Relaxed structures from a DFT study of Al(Me-amd)(CH3) adsorbed on Al/Rh-terminated RhAl(110)

They can include metastable forms and reference structures, such as a clean host or a free molecule. Learned potentials proposed many of the starting structures, and made any amorphous part.

A slab (Al33C5H12N2Rh32), relaxed in rev-vdW-DF2 with the first 32 atoms held:
84
Lattice="10.3569 0 0 -3.4523 9.7646 0 0 0 25" pbc="T T F"
Rh 0.863 1.221 6
Al 3.452 1.221 6
Rh 6.042 1.221 6
Al 8.631 1.221 6
Al 0 3.662 6
Rh 2.589 3.662 6
Al 5.178 3.662 6
Rh 7.768 3.662 6
Rh -0.863 6.103 6
Al 1.726 6.103 6
Rh 4.315 6.103 6
Al 6.905 6.103 6
Al -1.726 8.544 6
Rh 0.863 8.544 6
Al 3.452 8.544 6
Rh 6.042 8.544 6
Al 0 0 8.114
Rh 2.589 0 8.114
Al 5.178 0 8.114
Rh 7.768 0 8.114
Rh -0.863 2.441 8.114
Al 1.726 2.441 8.114
Rh 4.315 2.441 8.114
Al 6.905 2.441 8.114
Al -1.726 4.882 8.114
Rh 0.863 4.882 8.114
Al 3.452 4.882 8.114
Rh 6.042 4.882 8.114
Rh -2.589 7.324 8.114
Al 0 7.324 8.114
Rh 2.589 7.324 8.114
Al 5.179 7.324 8.114
Rh 0.884 1.205 10.203
Rh 6.034 1.229 10.179
Al 8.628 1.22 10.25
Al -0.003 3.664 10.241
Rh 2.599 3.658 10.176
Rh 7.768 3.662 10.189
Rh -0.873 6.106 10.181
Al 1.727 6.101 10.244
Rh 4.313 6.104 10.186
Al 6.896 6.091 10.243
Al 3.456 8.548 10.243
Rh 6.047 8.534 10.181
Rh 0.839 8.557 10.206
Al 3.452 1.219 10.276
Al 5.183 3.669 10.251
Al -1.721 8.553 10.282
Rh 0.865 4.872 12.239
Rh 2.59 7.338 12.246
Rh 7.753 0.005 12.251
Rh -0.858 2.449 12.254
Rh 4.324 2.463 12.261
Rh 6.048 4.899 12.261
Rh -2.583 7.343 12.31
Rh 2.58 0.002 12.394
Al 5.197 0.012 12.373
Al 1.722 2.466 12.371
Al 6.919 2.455 12.439
Al 3.455 4.905 12.429
Al 0.008 7.273 12.416
Al 6.849 9.759 12.394
Al -1.724 4.904 12.467
Al 5.186 7.337 12.473
Al -1.99 7.962 14.607
N -0.867 9.617 14.833
H 1.373 1.537 15.107
H 3.112 1.905 15.148
N -0.119 7.559 15.182
H 0.425 5.546 15.27
C 0.146 8.849 15.337
C 2.351 1.163 15.444
H 1.795 6.661 15.422
H 2.262 8.901 15.563
C 0.74 6.508 15.7
H 4.916 0.704 15.871
H 6.257 8.424 16.007
C 1.371 9.384 15.999
C 7.157 7.804 16.157
H 6.815 6.763 16.272
H 2.324 1.09 16.546
H 0.662 6.447 16.8
H -2.72 8.117 17.099
H 1.364 9.146 17.076

A slab (Al33C5H12N2Rh32), relaxed in rev-vdW-DF2 with the first 32 atoms held:
84
Lattice="10.3569 0 0 -3.4523 9.7646 0 0 0 25" pbc="T T F"
Rh 0.863 1.221 6
Al 3.452 1.221 6
Rh 6.042 1.221 6
Al 8.631 1.221 6
Al 0 3.662 6
Rh 2.589 3.662 6
Al 5.178 3.662 6
Rh 7.768 3.662 6
Rh -0.863 6.103 6
Al 1.726 6.103 6
Rh 4.315 6.103 6
Al 6.905 6.103 6
Al -1.726 8.544 6
Rh 0.863 8.544 6
Al 3.452 8.544 6
Rh 6.042 8.544 6
Al 0 0 8.114
Rh 2.589 0 8.114
Al 5.178 0 8.114
Rh 7.768 0 8.114
Rh -0.863 2.441 8.114
Al 1.726 2.441 8.114
Rh 4.315 2.441 8.114
Al 6.905 2.441 8.114
Al -1.726 4.882 8.114
Rh 0.863 4.882 8.114
Al 3.452 4.882 8.114
Rh 6.042 4.882 8.114
Rh -2.589 7.324 8.114
Al 0 7.324 8.114
Rh 2.589 7.324 8.114
Al 5.179 7.324 8.114
Rh 0.862 1.219 10.19
Al 3.452 1.224 10.241
Rh 6.049 1.215 10.182
Al -0.01 3.648 10.239
Rh 2.583 3.675 10.189
Al 5.173 3.665 10.248
Rh 7.77 3.66 10.186
Rh -0.856 6.096 10.182
Al 1.739 6.111 10.25
Rh 4.313 6.097 10.197
Al 6.907 6.105 10.244
Al -1.727 8.541 10.249
Rh 0.86 8.547 10.187
Rh 6.037 8.55 10.185
Al 8.63 1.22 10.256
Al 3.453 8.543 10.25
Rh 4.317 2.441 12.232
Rh 6.041 4.884 12.246
Rh 7.764 7.326 12.248
Rh 2.587 0.005 12.256
Rh -0.86 2.446 12.264
Rh 0.85 4.892 12.285
Rh 2.588 7.318 12.254
Rh 4.312 9.764 12.264
Al 5.174 -0.001 12.431
Al 10.355 -0.001 12.433
Al 6.905 2.444 12.418
Al 1.74 2.471 12.4
Al -0.013 7.317 12.436
Al 5.178 7.318 12.404
Al -1.72 4.897 12.452
Al 3.45 4.86 12.732
Al 1.236 4.854 14.69
N 3.251 4.876 14.916
H 3.938 6.839 15.128
H 2.167 1.035 15.331
H 5.22 5.623 15.325
N 1.964 3.151 15.429
C 3.195 3.607 15.467
C 4.16 5.843 15.542
H 0.526 1.655 15.624
H 5.303 3.255 15.56
C 1.588 1.814 15.857
H 4.292 1.813 15.868
H 0.339 6.922 15.934
C 4.378 2.896 16.031
C 0.321 5.838 16.133
H -0.739 5.545 16.205
H 4.008 5.878 16.634
H 1.733 1.695 16.943
H 4.444 3.073 17.118
H 0.789 5.662 17.115

A slab (Al33C5H12N2Rh32), relaxed in rev-vdW-DF2 with the first 32 atoms held:
84
Lattice="10.3569 0 0 -3.4523 9.7646 0 0 0 25" pbc="T T F"
Rh 0.863 1.221 6
Al 3.452 1.221 6
Rh 6.042 1.221 6
Al 8.631 1.221 6
Al 0 3.662 6
Rh 2.589 3.662 6
Al 5.178 3.662 6
Rh 7.768 3.662 6
Rh -0.863 6.103 6
Al 1.726 6.103 6
Rh 4.315 6.103 6
Al 6.905 6.103 6
Al -1.726 8.544 6
Rh 0.863 8.544 6
Al 3.452 8.544 6
Rh 6.042 8.544 6
Al 0 0 8.114
Rh 2.589 0 8.114
Al 5.178 0 8.114
Rh 7.768 0 8.114
Rh -0.863 2.441 8.114
Al 1.726 2.441 8.114
Rh 4.315 2.441 8.114
Al 6.905 2.441 8.114
Al -1.726 4.882 8.114
Rh 0.863 4.882 8.114
Al 3.452 4.882 8.114
Rh 6.042 4.882 8.114
Rh -2.589 7.324 8.114
Al 0 7.324 8.114
Rh 2.589 7.324 8.114
Al 5.179 7.324 8.114
Rh 0.87 1.212 10.18
Rh 6.037 1.214 10.201
Al 8.635 1.226 10.24
Rh 2.587 3.661 10.188
Rh 7.762 3.669 10.182
Rh -0.864 6.102 10.191
Al 1.722 6.105 10.239
Rh 4.322 6.099 10.178
Al -1.732 8.534 10.245
Al 3.447 8.547 10.25
Rh 6.044 8.543 10.184
Rh 0.857 8.554 10.193
Al 3.465 1.226 10.252
Al -0.003 3.659 10.251
Al 5.18 3.659 10.254
Al 6.905 6.104 10.252
Rh 7.783 0.008 12.244
Rh 9.485 2.443 12.249
Rh 2.588 7.314 12.232
Rh 2.601 0.031 12.298
Rh 4.315 2.432 12.263
Rh 0.863 4.884 12.256
Rh 6.04 4.888 12.263
Rh -2.589 7.329 12.261
Al 1.696 2.432 12.422
Al 6.907 2.445 12.398
Al -1.724 4.881 12.443
Al 3.452 4.882 12.402
Al 0.003 7.349 12.419
Al 5.179 7.33 12.413
Al 0.022 0.018 12.456
Al 1.756 9.733 12.712
Al 3.086 0.289 14.675
H 2.165 7.677 14.934
N 1.641 9.706 14.882
H 7.342 1.395 15.43
N 4.093 1.855 15.389
H 4.66 3.903 15.377
H 3.487 8.758 15.409
C 5.221 1.19 15.47
C 2.399 8.601 15.486
H 2.923 3.571 15.554
C 3.924 3.225 15.841
H -1.629 8.247 15.999
C 6.494 1.665 16.082
H 6.489 2.751 16.233
C -1.404 9.311 16.178
H 1.081 0.067 16.271
H 2.119 8.463 16.545
H 4.015 3.291 16.938
H 6.658 1.175 17.056
H -0.877 9.403 17.142

A slab (Al33C5H12N2Rh32), relaxed in rev-vdW-DF2 with the first 32 atoms held:
84
Lattice="10.3569 0 0 -3.4523 9.7646 0 0 0 25" pbc="T T F"
Rh 0.863 1.221 6
Al 3.452 1.221 6
Rh 6.042 1.221 6
Al 8.631 1.221 6
Al 0 3.662 6
Rh 2.589 3.662 6
Al 5.178 3.662 6
Rh 7.768 3.662 6
Rh -0.863 6.103 6
Al 1.726 6.103 6
Rh 4.315 6.103 6
Al 6.905 6.103 6
Al -1.726 8.544 6
Rh 0.863 8.544 6
Al 3.452 8.544 6
Rh 6.042 8.544 6
Al 0 0 8.114
Rh 2.589 0 8.114
Al 5.178 0 8.114
Rh 7.768 0 8.114
Rh -0.863 2.441 8.114
Al 1.726 2.441 8.114
Rh 4.315 2.441 8.114
Al 6.905 2.441 8.114
Al -1.726 4.882 8.114
Rh 0.863 4.882 8.114
Al 3.452 4.882 8.114
Rh 6.042 4.882 8.114
Rh -2.589 7.324 8.114
Al 0 7.324 8.114
Rh 2.589 7.324 8.114
Al 5.179 7.324 8.114
Rh 0.87 1.21 10.193
Al 3.458 1.231 10.245
Rh 6.039 1.222 10.184
Al 8.636 1.218 10.249
Al 0.004 3.659 10.239
Rh 2.59 3.663 10.192
Rh 7.761 3.666 10.178
Rh -0.861 6.103 10.187
Rh 4.321 6.095 10.182
Al 3.448 8.539 10.24
Rh 0.856 8.553 10.18
Rh 6.046 8.551 10.201
Al 5.178 3.661 10.252
Al 1.729 6.106 10.25
Al 6.903 6.105 10.253
Al -1.739 8.539 10.252
Rh -0.862 2.449 12.232
Rh 2.598 7.322 12.248
Rh 4.3 9.757 12.243
Rh 4.315 2.436 12.26
Rh 0.863 4.881 12.256
Rh 6.044 4.877 12.263
Rh -2.589 7.331 12.262
Rh -0.874 9.736 12.298
Al 1.722 2.415 12.419
Al 6.904 2.435 12.413
Al -1.725 4.881 12.403
Al 3.451 4.884 12.443
Al 0.029 7.334 12.422
Al 5.176 7.319 12.398
Al 1.705 9.746 12.456
Al 10.328 0.029 12.713
Al -1.354 9.501 14.678
N 0.084 0.052 14.882
H -0.478 2.071 14.937
H 8.575 0.965 15.404
H 7.487 5.864 15.383
N -2.336 7.921 15.393
H 4.761 8.333 15.431
C 9.66 1.141 15.486
C 6.881 8.566 15.469
H -1.138 6.224 15.553
C -2.144 6.554 15.844
H 3.327 1.572 15.994
C 5.615 8.066 16.076
C 3.121 0.505 16.177
H 5.637 6.979 16.214
H 4.099 0.004 16.273
H -0.423 1.281 16.546
H -2.229 6.487 16.941
H 2.597 0.408 17.143
H 5.448 8.54 17.058

A slab (Al33C5H12N2Rh32), relaxed in rev-vdW-DF2 with the first 32 atoms held:
84
Lattice="10.3569 0 0 -3.4523 9.7646 0 0 0 25" pbc="T T F"
Rh 0.863 1.221 6
Al 3.452 1.221 6
Rh 6.042 1.221 6
Al 8.631 1.221 6
Al 0 3.662 6
Rh 2.589 3.662 6
Al 5.178 3.662 6
Rh 7.768 3.662 6
Rh -0.863 6.103 6
Al 1.726 6.103 6
Rh 4.315 6.103 6
Al 6.905 6.103 6
Al -1.726 8.544 6
Rh 0.863 8.544 6
Al 3.452 8.544 6
Rh 6.042 8.544 6
Al 0 0 8.114
Rh 2.589 0 8.114
Al 5.178 0 8.114
Rh 7.768 0 8.114
Rh -0.863 2.441 8.114
Al 1.726 2.441 8.114
Rh 4.315 2.441 8.114
Al 6.905 2.441 8.114
Al -1.726 4.882 8.114
Rh 0.863 4.882 8.114
Al 3.452 4.882 8.114
Rh 6.042 4.882 8.114
Rh -2.589 7.324 8.114
Al 0 7.324 8.114
Rh 2.589 7.324 8.114
Al 5.179 7.324 8.114
Rh 0.878 1.21 10.181
Rh 6.03 1.216 10.208
Al 8.635 1.223 10.237
Al -0.001 3.657 10.237
Rh 2.587 3.66 10.177
Al 5.18 3.67 10.231
Rh 7.772 3.659 10.177
Rh -0.863 6.116 10.208
Al 1.718 6.093 10.236
Rh 4.316 6.103 10.169
Al 6.897 6.099 10.231
Rh 0.857 8.549 10.241
Rh 6.043 8.546 10.177
Al 3.459 8.556 10.236
Al 3.45 1.212 10.272
Al -1.719 8.549 10.272
Rh 7.784 0.005 12.239
Rh -0.86 2.439 12.246
Rh 4.309 2.497 12.232
Rh 0.863 4.865 12.239
Rh 6.041 4.883 12.238
Rh 2.618 7.303 12.249
Rh 7.713 7.311 12.232
Rh 2.545 0.032 12.366
Al 10.344 0.004 12.414
Al 1.718 2.453 12.414
Al 6.92 2.455 12.403
Al 8.623 4.863 12.403
Al 5.207 0.023 12.529
Al 3.456 4.914 12.454
Al -0.012 7.289 12.529
Al 5.15 7.309 12.454
C -0.126 9.244 14.354
N -0.017 7.749 14.456
N 1.32 9.638 14.456
Al 1.946 7.777 14.601
H 4.688 1.955 14.947
H -2.009 7.139 14.946
C 5.141 1.007 15.304
H 6.234 1.134 15.253
H 2.433 1.198 15.324
H -0.722 5.952 15.253
C -0.965 7.026 15.304
H -2.043 9.516 15.325
C 2.443 0.105 15.417
H 2.807 6.069 16.317
C 2.801 7.169 16.264
H 3.85 7.502 16.307
H 4.858 0.85 16.358
H -0.91 7.345 16.357
H -0.642 9.61 16.43
H 2.284 7.552 17.158
